Relaxed structures from a DFT study of Cl at the coincidence interface of Cu(111) with β-Si3N4(0001)

They can include metastable forms and reference structures, such as a clean host or a free molecule. Learned potentials proposed many of the starting structures, and made any amorphous part.

A periodic cell (ClCu59N32Si24), relaxed in r2SCAN with the first 23 atoms held:
116
Lattice="7.5849 0 0 -3.7924 6.5687 0 0 0 25.8632" pbc="T T T"
N 2.398 0.211 22.353
N 6.218 1.977 22.353
Si 0.215 2.674 22.405
N 0.006 4.386 22.438
N 2.779 4.402 22.353
Si -1.581 5.061 22.405
Si 1.384 5.423 22.405
Si 2.376 1.151 23.797
Si 5.415 1.488 23.797
N 1.024 2.183 23.835
N 3.799 2.197 23.798
Si 3.604 3.951 23.797
N -2.411 4.607 23.835
N 1.406 6.37 23.835
Cu 0.073 2.855 25.473
Cu -1.353 5.094 25.473
Cu 1.299 5.21 25.473
Cu 3.699 0.677 25.832
Cu 5.165 2.87 25.832
Cu 2.532 3.043 25.832
Cu 1.276 0.68 25.851
Cu 6.373 0.77 25.851
Cu 3.747 5.14 25.851
Cu 0.01 4.344 1.662
Cu 1.272 2.169 1.934
Cu 5.077 4.342 1.933
Cu -1.261 6.48 1.94
Cu 1.265 6.519 1.922
Cu -1.212 2.174 1.953
Cu 3.803 2.153 1.966
Cu 2.504 4.373 1.959
Cu 3.8 6.54 1.994
Cu -1.242 3.59 3.949
Cu 0.014 5.744 3.938
Cu 0.012 1.398 4
Cu 2.533 1.379 3.98
Cu 5.074 1.382 3.981
Cu 1.255 3.587 3.954
Cu 3.798 3.584 3.982
Cu -2.518 5.762 3.993
Cu 2.526 5.772 3.998
Cu 1.268 0.626 6.028
Cu 3.803 0.612 6.019
Cu 6.329 0.62 6.039
Cu 0.008 2.821 6.028
Cu 2.531 2.817 6.021
Cu 5.067 2.812 6.015
Cu -1.246 4.996 6.008
Cu 1.27 5 6.035
Cu 3.797 5.002 6.027
Cu 5.062 4.237 8.039
Cu 1.27 2.044 8.065
Cu 3.803 2.049 8.066
Cu 6.325 2.035 8.079
Cu -0.002 4.248 8.074
Cu 2.557 4.249 8.102
Cu -1.271 6.412 8.051
Cu 1.276 6.432 8.091
Cu 3.796 6.419 8.074
Cu 2.572 1.244 10.05
Cu 1.256 3.533 10.03
Cu -0.016 1.255 10.109
Cu -1.257 3.478 10.078
Cu 3.835 3.455 10.147
Cu -2.529 5.605 10.114
Cu -0.003 5.676 10.12
Cu 5.05 1.301 10.185
Cu 2.523 5.679 10.201
Cu 1.267 0.379 12.067
Cu 3.843 0.463 12.197
Cu 6.28 0.521 12.202
Cl 1.499 2.643 12.156
Cu 5.228 2.874 12.187
Cu 3.907 4.893 12.22
N -0.05 4.493 13.609
N 2.423 0.221 13.658
N 6.284 1.998 13.651
N 2.753 4.636 13.736
Si -1.678 5.097 13.665
Si 1.342 5.568 13.692
Si 0.163 2.826 13.812
N 3.788 2.285 14.98
Si 2.433 1.212 15.071
Si 5.373 1.593 15.092
Si 3.555 4.009 15.086
N 1.042 2.261 15.154
N -2.42 4.636 15.154
N 1.317 6.466 15.184
N 2.381 0.279 16.549
N 6.207 2.017 16.567
Si 0.203 2.719 16.609
N 0 4.431 16.564
N 2.776 4.457 16.579
Si -1.583 5.123 16.576
Si 1.377 5.474 16.59
Si 2.414 1.201 18.012
Si 5.378 1.552 18.018
N 1.011 2.212 18.041
N 3.795 2.237 17.993
Si 3.593 3.953 18.011
N -2.411 4.658 18.024
N 1.403 6.402 18.046
N 2.394 0.246 19.46
N 6.208 1.993 19.472
Si 0.204 2.697 19.493
N 0.004 4.409 19.486
N 2.789 4.426 19.47
Si -1.58 5.093 19.479
Si 1.387 5.441 19.486
Si 2.411 1.179 20.915
Si 5.379 1.519 20.915
N 1.013 2.194 20.932
N 3.797 2.208 20.933
Si 3.603 3.925 20.911
N -2.404 4.629 20.926
N 1.407 6.37 20.938

A periodic cell (ClCu59N32Si24), relaxed in r2SCAN with the first 23 atoms held:
116
Lattice="7.5849 0 0 -3.7924 6.5687 0 0 0 25.8632" pbc="T T T"
N 2.398 0.211 22.353
N 6.218 1.977 22.353
Si 0.215 2.674 22.405
N 0.006 4.386 22.438
N 2.779 4.402 22.353
Si -1.581 5.061 22.405
Si 1.384 5.423 22.405
Si 2.376 1.151 23.797
Si 5.415 1.488 23.797
N 1.024 2.183 23.835
N 3.799 2.197 23.798
Si 3.604 3.951 23.797
N -2.411 4.607 23.835
N 1.406 6.37 23.835
Cu 0.073 2.855 25.473
Cu -1.353 5.094 25.473
Cu 1.299 5.21 25.473
Cu 3.699 0.677 25.832
Cu 5.165 2.87 25.832
Cu 2.532 3.043 25.832
Cu 1.276 0.68 25.851
Cu 6.373 0.77 25.851
Cu 3.747 5.14 25.851
Cu -0.006 4.4 1.665
Cu 5.041 0.011 1.943
Cu 1.252 2.227 1.935
Cu -2.522 4.395 1.942
Cu -0.006 0.021 2.001
Cu -1.226 2.229 1.96
Cu 3.785 2.213 1.977
Cu 2.479 4.429 1.952
Cu -1.274 6.546 1.96
Cu -0.013 1.503 4.012
Cu 2.502 1.489 4.001
Cu 5.046 1.495 3.996
Cu -1.265 3.697 3.97
Cu 1.226 3.692 3.967
Cu 3.766 3.695 4.001
Cu -2.543 5.867 4.006
Cu -0.017 5.854 3.972
Cu 2.501 5.873 4.011
Cu 3.763 0.777 6.044
Cu 6.286 0.782 6.049
Cu 5.026 2.972 6.046
Cu -1.307 5.164 6.044
Cu 1.231 5.155 6.049
Cu 1.221 0.777 6.056
Cu -0.033 2.969 6.056
Cu 2.489 2.968 6.051
Cu 3.764 5.169 6.051
Cu -0.059 4.451 8.049
Cu 2.462 0.082 8.107
Cu 5.027 0.063 8.095
Cu 7.53 0.066 8.128
Cu 1.222 2.249 8.111
Cu 3.742 2.248 8.113
Cu 6.277 2.241 8.125
Cu 2.506 4.433 8.101
Cu 5 4.448 8.112
Cu -1.373 3.721 10.137
Cu -0.101 5.984 10.094
Cu -0.054 1.498 10.217
Cu 2.503 1.526 10.201
Cu 5 1.51 10.217
Cu 3.804 3.682 10.19
Cu -2.59 5.915 10.2
Cu 2.502 5.895 10.187
Cl 0.84 4.012 10.708
Cu 3.97 5.119 12.246
Cu 6.269 0.612 12.253
Cu 3.801 0.679 12.273
Cu 1.212 0.85 12.255
Cu 2.54 2.928 12.286
Cu 5.137 2.964 12.273
Si 0.294 2.635 13.642
N 0.025 4.368 13.553
N 2.732 4.395 13.648
Si -1.602 4.992 13.64
Si 1.375 5.486 13.629
N 2.45 0.133 13.671
N 6.251 2.034 13.665
N 3.803 2.186 15
Si 2.431 1.128 15.088
Si 5.403 1.523 15.086
N 1.042 2.157 15.141
Si 3.583 3.906 15.079
N -2.413 4.585 15.133
N 1.417 6.373 15.132
N 0.013 4.376 16.538
N 2.408 0.21 16.565
N 6.211 1.966 16.561
Si 0.211 2.661 16.569
N 2.795 4.386 16.555
Si -1.572 5.059 16.569
Si 1.398 5.408 16.565
Si 2.417 1.158 18.011
Si 5.387 1.505 18.009
N 1.014 2.172 18.024
N 3.802 2.189 17.995
Si 3.602 3.904 18.007
N -2.403 4.611 18.022
N 1.419 6.352 18.019
N 2.395 0.218 19.465
N 6.213 1.961 19.463
Si 0.208 2.668 19.476
N 0.008 4.381 19.477
N 2.795 4.396 19.461
Si -1.576 5.065 19.477
Si 1.393 5.412 19.475
Si 2.41 1.168 20.911
Si 5.383 1.504 20.911
N 1.012 2.183 20.929
N 3.799 2.194 20.933
Si 3.605 3.911 20.911
N -2.402 4.614 20.928
N 1.411 6.354 20.926

A periodic cell (ClCu59N32Si24), relaxed in r2SCAN with the first 23 atoms held:
116
Lattice="7.5849 0 0 -3.7924 6.5687 0 0 0 25.8632" pbc="T T T"
N 2.398 0.211 22.353
N 6.218 1.977 22.353
Si 0.215 2.674 22.405
N 0.006 4.386 22.438
N 2.779 4.402 22.353
Si -1.581 5.061 22.405
Si 1.384 5.423 22.405
Si 2.376 1.151 23.797
Si 5.415 1.488 23.797
N 1.024 2.183 23.835
N 3.799 2.197 23.798
Si 3.604 3.951 23.797
N -2.411 4.607 23.835
N 1.406 6.37 23.835
Cu 0.073 2.855 25.473
Cu -1.353 5.094 25.473
Cu 1.299 5.21 25.473
Cu 3.699 0.677 25.832
Cu 5.165 2.87 25.832
Cu 2.532 3.043 25.832
Cu 1.276 0.68 25.851
Cu 6.373 0.77 25.851
Cu 3.747 5.14 25.851
Cu -0.004 4.399 1.66
Cu 5.045 0.01 1.935
Cu 1.254 2.223 1.926
Cu -2.517 4.395 1.928
Cu 2.485 4.428 1.947
Cu -0.003 0.018 1.994
Cu -1.223 2.228 1.954
Cu 3.788 2.209 1.968
Cu -1.272 6.541 1.954
Cu 1.223 3.691 3.941
Cu -0.011 1.499 3.997
Cu 2.504 1.484 3.979
Cu 5.053 1.492 3.983
Cu -1.268 3.697 3.952
Cu 3.773 3.693 3.979
Cu -0.012 5.848 3.954
Cu -2.541 5.861 4
Cu 2.503 5.873 4
Cu 1.231 0.77 6.032
Cu 3.772 0.763 6.006
Cu 6.301 0.774 6.042
Cu -0.034 2.975 6.026
Cu 2.49 2.967 5.997
Cu 5.033 2.97 6.021
Cu 1.232 5.149 6.034
Cu -1.29 5.152 6.036
Cu 3.766 5.16 6.044
Cu 1.214 2.248 8.041
Cu 3.736 2.242 8.033
Cu -0.021 0.068 8.109
Cu 2.482 0.069 8.075
Cu 5.033 0.059 8.068
Cu 6.28 2.248 8.092
Cu -0.051 4.437 8.08
Cu 2.5 4.411 8.073
Cu 5.009 4.437 8.091
Cu 2.42 1.566 10.107
Cu 4.968 1.568 10.069
Cu -1.305 3.738 10.137
Cu 1.186 3.718 10.08
Cu 2.561 5.832 10.056
Cu -0.07 5.914 10.052
Cu -0.066 1.562 10.177
Cu 3.767 3.662 10.184
Cu -2.536 5.907 10.196
Cl 1.707 6.471 12.124
Cu 1.122 0.9 12.214
Cu 3.535 0.951 12.151
Cu 5.211 2.908 12.2
Cu 2.337 3.05 12.184
Cu 4.06 5.004 12.225
N -0.006 4.374 13.52
Si 0.202 2.619 13.636
Si -1.628 5.039 13.634
N 2.396 0.182 13.651
N 6.181 2.121 13.708
N 2.772 4.332 13.682
Si 1.39 5.279 13.834
Si 2.4 1.141 15.088
Si 5.4 1.528 15.085
N 1.016 2.176 15.126
N 3.794 2.16 15.058
Si 3.609 3.87 15.114
N -2.416 4.607 15.137
N 1.417 6.355 15.147
N 0.011 4.381 16.54
N 2.39 0.217 16.565
N 6.208 1.949 16.573
Si 0.198 2.66 16.568
N 2.797 4.383 16.574
Si -1.578 5.068 16.573
Si 1.401 5.404 16.607
Si 2.412 1.161 18.013
Si 5.384 1.507 18.02
N 1.012 2.178 18.022
N 3.799 2.188 18.014
Si 3.604 3.901 18.024
N -2.401 4.607 18.027
N 1.414 6.354 18.039
N 2.39 0.218 19.466
N 6.214 1.962 19.469
Si 0.208 2.668 19.478
N 0.008 4.382 19.481
N 2.795 4.399 19.471
Si -1.576 5.065 19.48
Si 1.391 5.41 19.49
Si 2.41 1.168 20.913
Si 5.383 1.506 20.915
N 1.013 2.184 20.929
N 3.799 2.194 20.937
Si 3.606 3.909 20.917
N -2.401 4.612 20.93
N 1.409 6.357 20.932

A periodic cell (ClCu60N32Si24), relaxed in r2SCAN with the first 23 atoms held:
117
Lattice="7.5849 0 0 -3.7924 6.5687 0 0 0 25.8632" pbc="T T T"
N 2.398 0.211 22.353
N 6.218 1.977 22.353
Si 0.215 2.674 22.405
N 0.006 4.386 22.438
N 2.779 4.402 22.353
Si -1.581 5.061 22.405
Si 1.384 5.423 22.405
Si 2.376 1.151 23.797
Si 5.415 1.488 23.797
N 1.024 2.183 23.835
N 3.799 2.197 23.798
Si 3.604 3.951 23.797
N -2.411 4.607 23.835
N 1.406 6.37 23.835
Cu 0.073 2.855 25.473
Cu -1.353 5.094 25.473
Cu 1.299 5.21 25.473
Cu 3.699 0.677 25.832
Cu 5.165 2.87 25.832
Cu 2.532 3.043 25.832
Cu 1.276 0.68 25.851
Cu 6.373 0.77 25.851
Cu 3.747 5.14 25.851
Cu 0.003 4.413 1.648
Cu 5.05 0.025 1.916
Cu -1.211 2.244 1.927
Cu 1.262 2.235 1.906
Cu 3.795 2.225 1.95
Cu -2.509 4.407 1.906
Cu 2.486 4.446 1.928
Cu -1.265 6.55 1.934
Cu 0.001 0.03 1.975
Cu 2.515 1.509 3.938
Cu 5.067 1.522 3.948
Cu -1.251 3.725 3.909
Cu 1.234 3.718 3.906
Cu 3.783 3.721 3.945
Cu 0.003 5.879 3.919
Cu -0.002 1.529 3.952
Cu -2.529 5.886 3.953
Cu 2.516 5.903 3.967
Cu 2.505 2.997 5.948
Cu 1.231 0.807 5.957
Cu 3.787 0.811 5.954
Cu 6.324 0.822 5.996
Cu -0.022 3.009 5.97
Cu 5.054 3.01 5.965
Cu -1.272 5.192 5.961
Cu 1.256 5.19 5.974
Cu 3.79 5.201 5.987
Cu 2.468 0.13 7.947
Cu 5.071 0.125 7.989
Cu 1.22 2.265 7.962
Cu 3.788 2.304 7.979
Cu -2.524 4.49 8.016
Cu -0.022 4.492 7.976
Cu 2.546 4.478 7.984
Cu -0.032 0.083 8.075
Cu -1.305 2.315 8.058
Cu 1.273 3.722 9.875
Cu -0.091 6.063 9.853
Cu -0.133 1.548 10.038
Cu 2.535 1.629 9.965
Cu 4.988 1.593 10.148
Cu -1.216 3.839 10.118
Cu 3.865 3.788 10.066
Cu -2.543 5.967 10.104
Cu 2.463 5.879 10.16
Cu 0.625 5.011 11.709
Cu 2.663 3.181 12.042
Cu 3.471 0.743 12.102
Cu 5.881 0.541 12.232
Cl 0.902 1.704 12.157
Cu 5.178 3.032 12.193
Cu 3.995 5.176 12.215
N 0.015 4.339 13.55
N 2.559 0.118 13.744
N 6.105 1.979 13.686
N 2.79 4.37 13.715
Si -1.647 5.057 13.658
Si 0.061 2.642 13.832
Si 1.452 5.419 13.77
Si 2.413 1.099 15.107
Si 5.329 1.502 15.146
N 3.757 2.172 15.115
Si 3.602 3.881 15.139
N 0.985 2.122 15.156
N -2.398 4.564 15.163
N 1.418 6.352 15.205
N 2.378 0.199 16.599
N 6.191 1.955 16.593
Si 0.192 2.639 16.618
N 0.012 4.356 16.556
N 2.795 4.376 16.601
Si -1.575 5.05 16.595
Si 1.398 5.385 16.627
Si 2.411 1.145 18.035
Si 5.375 1.497 18.044
N 1.011 2.161 18.049
N 3.793 2.176 18.039
Si 3.603 3.89 18.043
N -2.401 4.589 18.046
N 1.407 6.345 18.056
N 2.389 0.206 19.484
N 6.213 1.956 19.482
Si 0.205 2.663 19.497
N 0.007 4.374 19.491
N 2.791 4.392 19.484
Si -1.577 5.055 19.494
Si 1.39 5.403 19.503
Si 2.411 1.165 20.921
Si 5.379 1.503 20.924
N 1.015 2.18 20.937
N 3.798 2.19 20.944
Si 3.605 3.904 20.926
N -2.402 4.604 20.938
N 1.406 6.356 20.937

A periodic cell (ClCu60N32Si24), relaxed in r2SCAN with the first 23 atoms held:
117
Lattice="7.5849 0 0 -3.7924 6.5687 0 0 0 25.8632" pbc="T T T"
N 2.398 0.211 22.353
N 6.218 1.977 22.353
Si 0.215 2.674 22.405
N 0.006 4.386 22.438
N 2.779 4.402 22.353
Si -1.581 5.061 22.405
Si 1.384 5.423 22.405
Si 2.376 1.151 23.797
Si 5.415 1.488 23.797
N 1.024 2.183 23.835
N 3.799 2.197 23.798
Si 3.604 3.951 23.797
N -2.411 4.607 23.835
N 1.406 6.37 23.835
Cu 0.073 2.855 25.473
Cu -1.353 5.094 25.473
Cu 1.299 5.21 25.473
Cu 3.699 0.677 25.832
Cu 5.165 2.87 25.832
Cu 2.532 3.043 25.832
Cu 1.276 0.68 25.851
Cu 6.373 0.77 25.851
Cu 3.747 5.14 25.851
Cu -0.004 4.363 1.652
Cu -1.224 2.194 1.932
Cu 1.256 2.19 1.908
Cu 3.788 2.173 1.95
Cu 2.484 4.396 1.936
Cu 5.064 4.358 1.914
Cu -1.274 6.496 1.923
Cu 1.252 6.54 1.909
Cu 3.787 6.555 1.976
Cu 2.504 1.416 3.938
Cu -1.271 3.623 3.917
Cu 1.226 3.623 3.915
Cu -0.012 5.779 3.907
Cu -0.017 1.438 3.951
Cu 5.048 1.423 3.951
Cu 3.769 3.621 3.952
Cu -2.544 5.793 3.954
Cu 2.502 5.809 3.968
Cu 1.212 0.68 5.95
Cu 3.762 0.669 5.958
Cu 6.298 0.685 5.988
Cu -0.038 2.87 5.97
Cu 2.493 2.864 5.97
Cu 5.026 2.864 5.988
Cu -1.291 5.045 5.95
Cu 1.238 5.051 5.978
Cu 3.766 5.057 5.987
Cu -1.368 6.501 7.926
Cu 1.2 2.095 7.977
Cu 3.748 2.103 8.026
Cu -0.058 4.311 7.971
Cu 2.527 4.309 8.024
Cu 5.021 4.297 8.012
Cu 1.249 6.516 7.989
Cu 3.73 6.487 8.034
Cu 6.275 2.116 8.061
Cu -0.137 5.86 9.841
Cu 1.216 3.546 9.885
Cu 2.459 1.345 9.982
Cu -0.099 1.312 10.096
Cu 4.996 1.394 10.144
Cu 3.795 3.512 10.11
Cu -1.257 3.601 10.088
Cu -2.63 5.682 10.058
Cu 2.434 5.71 10.155
Cu 0.602 4.899 11.725
Cu 1.192 0.363 12.056
Cu 3.725 0.627 12.15
Cu 6.181 0.506 12.185
Cl 1.544 2.595 12.224
Cu 5.249 2.906 12.182
Cu 3.859 4.879 12.216
N -0.031 4.467 13.636
N 2.383 0.189 13.667
N 6.279 1.972 13.663
Si -1.707 5.061 13.668
Si 0.17 2.772 13.845
N 2.786 4.613 13.803
Si 1.407 5.558 13.787
N 3.785 2.25 15.005
Si 2.429 1.172 15.084
Si 5.377 1.589 15.116
Si 3.577 3.97 15.134
N 1.043 2.228 15.189
N -2.396 4.589 15.184
N 1.323 6.463 15.234
N 2.386 0.253 16.568
N 6.212 2.01 16.587
Si 0.21 2.701 16.634
N 0.016 4.413 16.577
N 2.787 4.439 16.61
Si -1.571 5.099 16.598
Si 1.39 5.454 16.628
Si 2.42 1.183 18.024
Si 5.383 1.542 18.035
N 3.799 2.221 18.008
Si 3.603 3.937 18.038
N -2.4 4.637 18.043
N 1.018 2.195 18.058
N 1.41 6.393 18.068
N 2.4 0.234 19.471
N 6.213 1.988 19.483
Si 0.209 2.688 19.505
N 0.012 4.399 19.494
N 2.794 4.418 19.485
Si -1.572 5.083 19.492
Si 1.393 5.431 19.503
Si 2.414 1.175 20.921
Si 5.381 1.516 20.922
N 1.017 2.189 20.939
N 3.799 2.204 20.937
Si 3.607 3.918 20.922
N -2.401 4.621 20.933
N 1.408 6.369 20.943

A periodic cell (Cu60N32Si24), relaxed in r2SCAN with the first 23 atoms held:
116
Lattice="7.5849 0 0 -3.7924 6.5687 0 0 0 25.8632" pbc="T T T"
N 2.398 0.211 22.353
N 6.218 1.977 22.353
Si 0.215 2.674 22.405
N 0.006 4.386 22.438
N 2.779 4.402 22.353
Si -1.581 5.061 22.405
Si 1.384 5.423 22.405
Si 2.376 1.151 23.797
Si 5.415 1.488 23.797
N 1.024 2.183 23.835
N 3.799 2.197 23.798
Si 3.604 3.951 23.797
N -2.411 4.607 23.835
N 1.406 6.37 23.835
Cu 0.073 2.855 25.473
Cu -1.353 5.094 25.473
Cu 1.299 5.21 25.473
Cu 3.699 0.677 25.832
Cu 5.165 2.87 25.832
Cu 2.532 3.043 25.832
Cu 1.276 0.68 25.851
Cu 6.373 0.77 25.851
Cu 3.747 5.14 25.851
Cu -0.004 4.396 1.664
Cu 5.044 0.007 1.936
Cu -1.225 2.225 1.949
Cu 1.255 2.22 1.923
Cu -2.518 4.389 1.931
Cu 2.485 4.426 1.948
Cu -1.273 6.535 1.948
Cu -0.005 0.016 1.992
Cu 3.789 2.209 1.969
Cu 1.226 3.684 3.94
Cu -0.016 1.498 3.984
Cu 2.504 1.48 3.973
Cu 5.05 1.489 3.99
Cu -1.269 3.687 3.953
Cu 3.771 3.686 3.99
Cu -0.015 5.845 3.951
Cu -2.542 5.854 3.988
Cu 2.505 5.869 4.002
Cu 1.214 0.762 6
Cu 3.763 0.764 6.009
Cu 6.304 0.776 6.038
Cu -0.036 2.96 6.02
Cu 2.493 2.954 6.013
Cu 5.03 2.958 6.049
Cu -1.296 5.137 6.014
Cu 1.236 5.14 6.019
Cu 3.773 5.153 6.047
Cu 2.428 0.059 8.006
Cu 5.044 0.067 8.033
Cu 1.205 2.197 8.024
Cu -0.053 4.426 8.037
Cu 7.527 0.046 8.14
Cu 3.743 2.226 8.091
Cu 6.28 2.239 8.14
Cu 2.522 4.424 8.063
Cu 5.021 4.43 8.116
Cu 1.247 3.614 9.945
Cu -0.125 6.004 9.907
Cu 2.45 1.528 10.126
Cu -0.079 1.528 10.242
Cu 4.987 1.532 10.189
Cu 3.773 3.671 10.189
Cu -1.253 3.764 10.188
Cu 2.427 5.84 10.186
Cu -2.604 5.893 10.225
Cu 0.657 4.925 11.729
Cu 3.659 0.711 12.148
Cu 6.146 0.579 12.245
Cu 1.149 0.927 12.215
Cu 5.138 3.01 12.238
Cu 3.85 5.074 12.245
N 0.018 4.338 13.531
N 2.388 0.153 13.619
Si 0.2 2.549 13.605
Si -1.662 4.997 13.624
N 6.146 2.004 13.666
N 2.795 4.464 13.745
Si 1.438 5.431 13.781
N 3.755 2.186 15.036
Si 2.39 1.129 15.064
Si 5.34 1.533 15.115
N 0.989 2.144 15.108
Si 3.593 3.906 15.117
N -2.387 4.56 15.147
N 1.343 6.388 15.193
N 0.014 4.37 16.544
N 2.38 0.21 16.552
N 6.19 1.967 16.569
Si 0.192 2.653 16.56
N 2.796 4.399 16.587
Si -1.571 5.058 16.576
Si 1.39 5.403 16.612
Si 2.406 1.156 18.003
Si 5.376 1.509 18.023
N 1.003 2.168 18.014
N 3.791 2.188 18.008
Si 3.602 3.904 18.027
N -2.4 4.604 18.03
N 1.407 6.357 18.047
N 2.389 0.217 19.462
N 6.21 1.964 19.469
Si 0.207 2.666 19.474
N 0.009 4.38 19.482
N 2.794 4.398 19.475
Si -1.576 5.064 19.481
Si 1.391 5.41 19.493
Si 2.409 1.167 20.91
Si 5.382 1.506 20.916
N 1.011 2.182 20.926
N 3.798 2.193 20.936
Si 3.606 3.909 20.919
N -2.401 4.612 20.931
N 1.408 6.357 20.934

A periodic cell (ClCu60N32Si24), relaxed in r2SCAN with the first 23 atoms held:
117
Lattice="7.5849 0 0 -3.7924 6.5687 0 0 0 25.8632" pbc="T T T"
N 2.398 0.211 22.353
N 6.218 1.977 22.353
Si 0.215 2.674 22.405
N 0.006 4.386 22.438
N 2.779 4.402 22.353
Si -1.581 5.061 22.405
Si 1.384 5.423 22.405
Si 2.376 1.151 23.797
Si 5.415 1.488 23.797
N 1.024 2.183 23.835
N 3.799 2.197 23.798
Si 3.604 3.951 23.797
N -2.411 4.607 23.835
N 1.406 6.37 23.835
Cu 0.073 2.855 25.473
Cu -1.353 5.094 25.473
Cu 1.299 5.21 25.473
Cu 3.699 0.677 25.832
Cu 5.165 2.87 25.832
Cu 2.532 3.043 25.832
Cu 1.276 0.68 25.851
Cu 6.373 0.77 25.851
Cu 3.747 5.14 25.851
Cu 0.018 4.427 1.649
Cu 5.064 0.038 1.93
Cu 1.275 2.249 1.916
Cu -1.195 2.257 1.934
Cu -2.49 4.424 1.911
Cu 2.504 4.455 1.936
Cu 0.015 0.041 1.982
Cu 2.542 0.001 1.951
Cu 3.813 2.238 1.954
Cu 1.266 3.743 3.922
Cu -1.22 3.752 3.92
Cu 0.028 5.902 3.943
Cu 0.03 1.55 3.969
Cu 2.549 1.541 3.955
Cu 5.095 1.548 3.961
Cu 3.818 3.745 3.956
Cu -2.5 5.913 3.976
Cu 2.544 5.922 3.981
Cu 3.83 0.845 5.981
Cu 6.356 0.848 6.001
Cu 1.295 0.854 5.985
Cu 0.029 3.047 5.986
Cu 2.557 3.044 5.974
Cu 5.1 3.049 5.99
Cu -1.232 5.226 6.004
Cu 1.294 5.222 6.006
Cu 3.832 5.231 6.007
Cu 0.061 0.166 8.023
Cu 2.538 0.183 8.021
Cu 5.11 0.159 8.033
Cu -1.227 2.337 8.043
Cu 3.833 2.344 8.013
Cu 1.308 2.351 8.005
Cu 0.026 4.519 8.025
Cu 2.591 4.531 8.042
Cu -2.492 4.535 8.067
Cu -0.053 6.028 9.929
Cu 1.309 3.829 10.006
Cu 2.69 6.03 10.023
Cu 0.096 1.681 10.073
Cu 2.564 1.686 10.094
Cu 5.078 1.681 10.072
Cu -1.22 3.813 10.095
Cu 3.851 3.804 10.15
Cu -2.469 6.008 10.159
Cl 1.147 5.903 11.922
Cu 6.532 1.005 12.027
Cu 1.273 0.995 12.196
Cu 3.636 1.112 12.234
Cu 5.176 3.104 12.202
Cu 2.45 3.16 12.156
Cu 4.037 5.22 12.214
N 2.422 0.134 13.662
N 6.121 1.976 13.676
Si 0.176 2.522 13.661
N -0.076 4.24 13.703
N 2.759 4.392 13.709
Si -1.664 4.987 13.662
Si 1.302 5.184 13.924
Si 2.38 1.089 15.096
Si 5.332 1.479 15.106
N 0.976 2.094 15.145
N 3.748 2.151 15.058
Si 3.578 3.869 15.13
N -2.444 4.575 15.174
N 1.339 6.322 15.178
N 2.386 0.181 16.583
N 6.171 1.925 16.566
Si 0.172 2.619 16.581
N -0.011 4.34 16.583
N 2.765 4.366 16.593
Si -1.597 5.035 16.598
Si 1.365 5.376 16.645
Si 2.396 1.137 18.02
Si 5.361 1.495 18.03
N 0.99 2.143 18.028
N 3.777 2.172 18.018
Si 3.583 3.885 18.039
N -2.422 4.586 18.048
N 1.394 6.343 18.058
N 2.383 0.203 19.475
N 6.2 1.956 19.469
Si 0.197 2.655 19.483
N -0.002 4.369 19.491
N 2.779 4.386 19.483
Si -1.587 5.051 19.492
Si 1.378 5.399 19.507
Si 2.405 1.162 20.915
Si 5.377 1.504 20.921
N 1.007 2.176 20.928
N 3.793 2.188 20.937
Si 3.6 3.902 20.924
N -2.408 4.604 20.938
N 1.403 6.356 20.936
